Relaxed structures from a DFT study of Ru(PF3) adsorbed on Ru(0001) precovered with 5.9 P per nm²

They can include metastable forms and reference structures, such as a clean host or a free molecule. Learned potentials proposed many of the starting structures, and made any amorphous part.

A slab (F3P7Ru65), relaxed in rev-vdW-DF2 with the first 32 atoms held:
75
Lattice="10.8425 0 0 -5.4212 9.3898 0 0 0 25" pbc="T T F"
Ru 0 1.565 6
Ru 2.711 1.565 6
Ru 5.421 1.565 6
Ru 8.132 1.565 6
Ru -1.355 3.912 6
Ru 1.355 3.912 6
Ru 4.066 3.912 6
Ru 6.777 3.912 6
Ru -2.711 6.26 6
Ru 0 6.26 6
Ru 2.711 6.26 6
Ru 5.421 6.26 6
Ru -4.066 8.607 6
Ru -1.355 8.607 6
Ru 1.355 8.607 6
Ru 4.066 8.607 6
Ru 1.355 0.783 8.138
Ru 4.066 0.783 8.138
Ru 6.777 0.783 8.138
Ru 9.487 0.783 8.138
Ru 0 3.13 8.138
Ru 2.711 3.13 8.138
Ru 5.421 3.13 8.138
Ru 8.132 3.13 8.138
Ru -1.355 5.477 8.138
Ru 1.355 5.477 8.138
Ru 4.066 5.477 8.138
Ru 6.777 5.477 8.138
Ru -2.711 7.825 8.138
Ru 0 7.825 8.138
Ru 2.711 7.825 8.138
Ru 5.421 7.825 8.138
Ru 5.426 1.548 10.23
Ru 8.117 1.583 10.246
Ru -2.723 6.242 10.244
Ru 2.702 6.239 10.239
Ru -4.028 8.615 10.241
Ru 4.073 8.603 10.234
Ru 0.011 1.564 10.275
Ru 2.711 1.568 10.258
Ru -1.333 3.911 10.266
Ru 1.348 3.894 10.282
Ru 4.085 3.913 10.25
Ru 6.774 3.927 10.279
Ru 5.433 6.229 10.268
Ru 0.006 6.282 10.298
Ru -1.327 8.589 10.29
Ru 1.332 8.602 10.284
Ru 9.413 0.766 12.318
Ru 2.759 3.153 12.324
Ru 2.77 7.792 12.327
Ru 5.451 7.886 12.303
Ru 1.418 0.741 12.391
Ru 6.789 0.835 12.367
Ru 4.046 0.853 12.378
Ru -0.019 3.125 12.426
Ru 5.35 3.065 12.383
Ru 8.173 3.124 12.361
Ru -1.391 5.443 12.377
Ru 1.395 5.399 12.378
Ru 3.982 5.442 12.381
Ru -2.739 7.799 12.364
Ru 6.781 5.546 12.532
Ru 0.04 7.821 12.705
P -0.067 1.283 14.09
P 6.793 3.738 14.058
P 0 5.88 14.13
P 5.061 6.541 14.113
P -1.658 8.78 14.121
P 1.843 8.861 14.141
Ru 4.136 8.667 14.579
P 4.297 8.736 16.801
F 5.726 8.775 17.464
F 9.072 0.553 17.581
F 3.685 7.56 17.651

A slab (F3P7Ru65), relaxed in rev-vdW-DF2 with the first 32 atoms held:
75
Lattice="10.8425 0 0 -5.4212 9.3898 0 0 0 25" pbc="T T F"
Ru 0 1.565 6
Ru 2.711 1.565 6
Ru 5.421 1.565 6
Ru 8.132 1.565 6
Ru -1.355 3.912 6
Ru 1.355 3.912 6
Ru 4.066 3.912 6
Ru 6.777 3.912 6
Ru -2.711 6.26 6
Ru 0 6.26 6
Ru 2.711 6.26 6
Ru 5.421 6.26 6
Ru -4.066 8.607 6
Ru -1.355 8.607 6
Ru 1.355 8.607 6
Ru 4.066 8.607 6
Ru 1.355 0.783 8.138
Ru 4.066 0.783 8.138
Ru 6.777 0.783 8.138
Ru 9.487 0.783 8.138
Ru 0 3.13 8.138
Ru 2.711 3.13 8.138
Ru 5.421 3.13 8.138
Ru 8.132 3.13 8.138
Ru -1.355 5.477 8.138
Ru 1.355 5.477 8.138
Ru 4.066 5.477 8.138
Ru 6.777 5.477 8.138
Ru -2.711 7.825 8.138
Ru 0 7.825 8.138
Ru 2.711 7.825 8.138
Ru 5.421 7.825 8.138
Ru 0.015 1.568 10.241
Ru 5.422 1.566 10.209
Ru 8.12 1.58 10.232
Ru 4.081 3.898 10.243
Ru -2.716 6.251 10.219
Ru 4.083 8.598 10.247
Ru 2.704 1.561 10.28
Ru -1.334 3.913 10.27
Ru 1.351 3.894 10.274
Ru 6.776 3.917 10.266
Ru 5.436 6.249 10.276
Ru 0.018 6.277 10.295
Ru 2.698 6.25 10.256
Ru -4.051 8.61 10.26
Ru -1.333 8.585 10.297
Ru 1.34 8.599 10.274
Ru 6.767 0.848 12.334
Ru 9.414 0.791 12.295
Ru 2.746 3.158 12.326
Ru 4.042 0.817 12.385
Ru -0.013 3.144 12.42
Ru 5.338 3.074 12.374
Ru 8.176 3.115 12.362
Ru 1.4 5.392 12.388
Ru 4.011 5.435 12.361
Ru -1.397 5.462 12.361
Ru 6.813 5.569 12.404
Ru -2.73 7.817 12.387
Ru 2.78 7.821 12.384
Ru 5.426 7.819 12.399
Ru 1.403 0.733 12.466
Ru 0.024 7.837 12.572
P 6.779 3.886 13.997
P -0.145 1.427 14.088
P -0.026 5.996 14.088
P 1.567 8.874 14.122
P 4.327 6.789 14.184
P -2.543 9.299 14.158
Ru 3.837 8.93 14.644
P 3.994 9.194 16.846
F 8.86 1.123 17.508
F 5.411 9.18 17.535
F 3.279 8.147 17.779

A slab (F3P7Ru65), relaxed in rev-vdW-DF2 with the first 32 atoms held:
75
Lattice="10.8425 0 0 -5.4212 9.3898 0 0 0 25" pbc="T T F"
Ru 0 1.565 6
Ru 2.711 1.565 6
Ru 5.421 1.565 6
Ru 8.132 1.565 6
Ru -1.355 3.912 6
Ru 1.355 3.912 6
Ru 4.066 3.912 6
Ru 6.777 3.912 6
Ru -2.711 6.26 6
Ru 0 6.26 6
Ru 2.711 6.26 6
Ru 5.421 6.26 6
Ru -4.066 8.607 6
Ru -1.355 8.607 6
Ru 1.355 8.607 6
Ru 4.066 8.607 6
Ru 1.355 0.783 8.138
Ru 4.066 0.783 8.138
Ru 6.777 0.783 8.138
Ru 9.487 0.783 8.138
Ru 0 3.13 8.138
Ru 2.711 3.13 8.138
Ru 5.421 3.13 8.138
Ru 8.132 3.13 8.138
Ru -1.355 5.477 8.138
Ru 1.355 5.477 8.138
Ru 4.066 5.477 8.138
Ru 6.777 5.477 8.138
Ru -2.711 7.825 8.138
Ru 0 7.825 8.138
Ru 2.711 7.825 8.138
Ru 5.421 7.825 8.138
Ru 5.426 1.572 10.238
Ru 8.148 1.566 10.248
Ru -1.346 3.908 10.232
Ru -2.733 6.249 10.246
Ru 0.009 6.228 10.24
Ru 1.384 8.616 10.248
Ru 4.077 8.608 10.242
Ru 0.007 1.559 10.269
Ru 2.704 1.557 10.301
Ru 1.364 3.904 10.257
Ru 4.083 3.911 10.259
Ru 6.768 3.918 10.27
Ru 5.43 6.249 10.27
Ru 2.7 6.275 10.291
Ru -4.053 8.618 10.275
Ru -1.356 8.612 10.266
Ru 6.78 0.841 12.333
Ru 2.747 3.172 12.33
Ru -1.41 5.444 12.329
Ru 0.005 7.812 12.282
Ru 4.074 0.772 12.43
Ru 9.453 0.762 12.375
Ru 5.346 3.079 12.386
Ru 8.175 3.107 12.369
Ru -0.011 3.181 12.368
Ru 1.385 5.434 12.417
Ru 3.979 5.444 12.396
Ru -2.667 7.828 12.411
Ru 2.744 7.83 12.415
Ru 5.399 7.858 12.356
Ru 1.357 0.764 12.51
Ru 6.788 5.498 12.461
P -0.188 1.689 14.081
P 6.783 3.748 14.06
P -0.158 6.149 14.073
P 5.259 6.372 14.078
P 1.345 8.78 14.067
P -2.696 9.367 14.197
Ru -0.786 8.26 14.779
P -0.724 8.243 16.993
F 0.502 7.543 17.695
F 4.73 0.214 17.793
F -1.878 7.539 17.807

A slab (F3P7Ru65), relaxed in rev-vdW-DF2 with the first 32 atoms held:
75
Lattice="10.8425 0 0 -5.4212 9.3898 0 0 0 25" pbc="T T F"
Ru 0 1.565 6
Ru 2.711 1.565 6
Ru 5.421 1.565 6
Ru 8.132 1.565 6
Ru -1.355 3.912 6
Ru 1.355 3.912 6
Ru 4.066 3.912 6
Ru 6.777 3.912 6
Ru -2.711 6.26 6
Ru 0 6.26 6
Ru 2.711 6.26 6
Ru 5.421 6.26 6
Ru -4.066 8.607 6
Ru -1.355 8.607 6
Ru 1.355 8.607 6
Ru 4.066 8.607 6
Ru 1.355 0.783 8.138
Ru 4.066 0.783 8.138
Ru 6.777 0.783 8.138
Ru 9.487 0.783 8.138
Ru 0 3.13 8.138
Ru 2.711 3.13 8.138
Ru 5.421 3.13 8.138
Ru 8.132 3.13 8.138
Ru -1.355 5.477 8.138
Ru 1.355 5.477 8.138
Ru 4.066 5.477 8.138
Ru 6.777 5.477 8.138
Ru -2.711 7.825 8.138
Ru 0 7.825 8.138
Ru 2.711 7.825 8.138
Ru 5.421 7.825 8.138
Ru 0.019 1.571 10.239
Ru 5.419 1.559 10.233
Ru 4.07 3.918 10.241
Ru -2.713 6.255 10.223
Ru 2.71 6.26 10.24
Ru 4.084 8.587 10.222
Ru 2.701 1.556 10.29
Ru 8.132 1.572 10.257
Ru -1.339 3.925 10.256
Ru 1.351 3.893 10.262
Ru 6.776 3.915 10.278
Ru 5.434 6.249 10.266
Ru 0.004 6.274 10.286
Ru -4.057 8.624 10.276
Ru -1.323 8.6 10.3
Ru 1.343 8.595 10.275
Ru 9.473 0.713 12.292
Ru 2.739 3.156 12.32
Ru 5.406 7.845 12.349
Ru 4.029 0.798 12.388
Ru 6.782 0.844 12.393
Ru 5.358 3.101 12.36
Ru 8.149 3.139 12.414
Ru -0.006 3.183 12.391
Ru 1.426 5.404 12.382
Ru 3.983 5.427 12.374
Ru -1.431 5.457 12.37
Ru 6.865 5.464 12.401
Ru -2.708 7.84 12.367
Ru 2.775 7.8 12.352
Ru 1.365 0.736 12.529
Ru 0.013 7.837 12.575
P 5.39 6.271 14.014
P -0.251 1.636 14.08
P -0.023 5.968 14.08
P 1.648 8.693 14.122
P 6.674 2.688 14.178
P -2.552 9.282 14.168
Ru 8.3 1.217 14.65
P 8.514 1.229 16.86
F 9.38 0.113 17.559
F 9.15 2.483 17.571
F 7.218 1.101 17.745

A slab (F3P7Ru65), relaxed in rev-vdW-DF2 with the first 32 atoms held:
75
Lattice="10.8425 0 0 -5.4212 9.3898 0 0 0 25" pbc="T T F"
Ru 0 1.565 6
Ru 2.711 1.565 6
Ru 5.421 1.565 6
Ru 8.132 1.565 6
Ru -1.355 3.912 6
Ru 1.355 3.912 6
Ru 4.066 3.912 6
Ru 6.777 3.912 6
Ru -2.711 6.26 6
Ru 0 6.26 6
Ru 2.711 6.26 6
Ru 5.421 6.26 6
Ru -4.066 8.607 6
Ru -1.355 8.607 6
Ru 1.355 8.607 6
Ru 4.066 8.607 6
Ru 1.355 0.783 8.138
Ru 4.066 0.783 8.138
Ru 6.777 0.783 8.138
Ru 9.487 0.783 8.138
Ru 0 3.13 8.138
Ru 2.711 3.13 8.138
Ru 5.421 3.13 8.138
Ru 8.132 3.13 8.138
Ru -1.355 5.477 8.138
Ru 1.355 5.477 8.138
Ru 4.066 5.477 8.138
Ru 6.777 5.477 8.138
Ru -2.711 7.825 8.138
Ru 0 7.825 8.138
Ru 2.711 7.825 8.138
Ru 5.421 7.825 8.138
Ru 5.438 1.553 10.229
Ru -2.707 6.23 10.23
Ru -4.052 8.608 10.22
Ru 4.046 8.618 10.248
Ru -0.002 1.56 10.276
Ru 2.736 1.584 10.252
Ru 8.138 1.565 10.252
Ru -1.334 3.907 10.261
Ru 1.349 3.893 10.292
Ru 4.084 3.93 10.282
Ru 6.777 3.914 10.26
Ru 5.43 6.231 10.264
Ru 0.007 6.281 10.297
Ru 2.712 6.257 10.251
Ru -1.323 8.599 10.273
Ru 1.334 8.591 10.303
Ru 1.436 0.749 12.322
Ru 2.757 3.166 12.332
Ru -2.77 7.784 12.318
Ru 5.4 7.875 12.291
Ru 9.44 0.746 12.392
Ru 4.057 0.849 12.366
Ru 6.795 0.83 12.379
Ru -0.003 3.117 12.424
Ru 5.352 3.064 12.388
Ru 8.17 3.107 12.363
Ru -1.383 5.422 12.366
Ru 1.411 5.412 12.386
Ru 4.027 5.494 12.406
Ru 2.744 7.806 12.368
Ru 6.821 5.488 12.47
Ru -0.043 7.823 12.686
P 0.074 1.262 14.1
P 6.798 3.718 14.069
P 0.002 5.891 14.121
P 5.501 6.537 14.14
P 1.63 8.758 14.119
P -1.9 8.886 14.142
Ru -4.187 8.624 14.566
P -4.442 8.616 16.781
F 4.949 8.683 17.39
F 1.635 0.38 17.63
F -3.905 7.388 17.61

A slab (P6Ru64), relaxed in rev-vdW-DF2 with the first 32 atoms held:
70
Lattice="10.8425 0 0 -5.4212 9.3898 0 0 0 25" pbc="T T F"
Ru 0 1.565 6
Ru 2.711 1.565 6
Ru 5.421 1.565 6
Ru 8.132 1.565 6
Ru -1.355 3.912 6
Ru 1.355 3.912 6
Ru 4.066 3.912 6
Ru 6.777 3.912 6
Ru -2.711 6.26 6
Ru 0 6.26 6
Ru 2.711 6.26 6
Ru 5.421 6.26 6
Ru -4.066 8.607 6
Ru -1.355 8.607 6
Ru 1.355 8.607 6
Ru 4.066 8.607 6
Ru 1.355 0.783 8.138
Ru 4.066 0.783 8.138
Ru 6.777 0.783 8.138
Ru 9.487 0.783 8.138
Ru 0 3.13 8.138
Ru 2.711 3.13 8.138
Ru 5.421 3.13 8.138
Ru 8.132 3.13 8.138
Ru -1.355 5.477 8.138
Ru 1.355 5.477 8.138
Ru 4.066 5.477 8.138
Ru 6.777 5.477 8.138
Ru -2.711 7.825 8.138
Ru 0 7.825 8.138
Ru 2.711 7.825 8.138
Ru 5.421 7.825 8.138
Ru 5.433 1.551 10.234
Ru -1.341 3.914 10.249
Ru -2.717 6.248 10.228
Ru 2.711 6.266 10.239
Ru -4.056 8.61 10.247
Ru 0.005 1.56 10.281
Ru 2.707 1.561 10.271
Ru 8.145 1.561 10.265
Ru 1.356 3.901 10.271
Ru 4.088 3.915 10.26
Ru 6.773 3.917 10.267
Ru 5.431 6.244 10.268
Ru 0.005 6.275 10.28
Ru -1.333 8.595 10.278
Ru 1.343 8.596 10.29
Ru 4.077 8.609 10.263
Ru 2.756 3.152 12.321
Ru 1.422 0.732 12.396
Ru 9.435 0.749 12.393
Ru 6.796 0.83 12.373
Ru 4.048 0.853 12.373
Ru 5.358 3.06 12.381
Ru 8.165 3.113 12.363
Ru -0.007 3.208 12.392
Ru -1.393 5.442 12.363
Ru 1.408 5.42 12.374
Ru 3.98 5.449 12.378
Ru -2.756 7.805 12.359
Ru 2.764 7.816 12.373
Ru 5.427 7.854 12.36
Ru 6.811 5.498 12.466
Ru -0.002 7.819 12.621
P 0.011 1.57 14.001
P 6.79 3.737 14.068
P -0.002 5.907 14.113
P 5.275 6.358 14.07
P -1.658 8.776 14.111
P 1.628 8.762 14.113
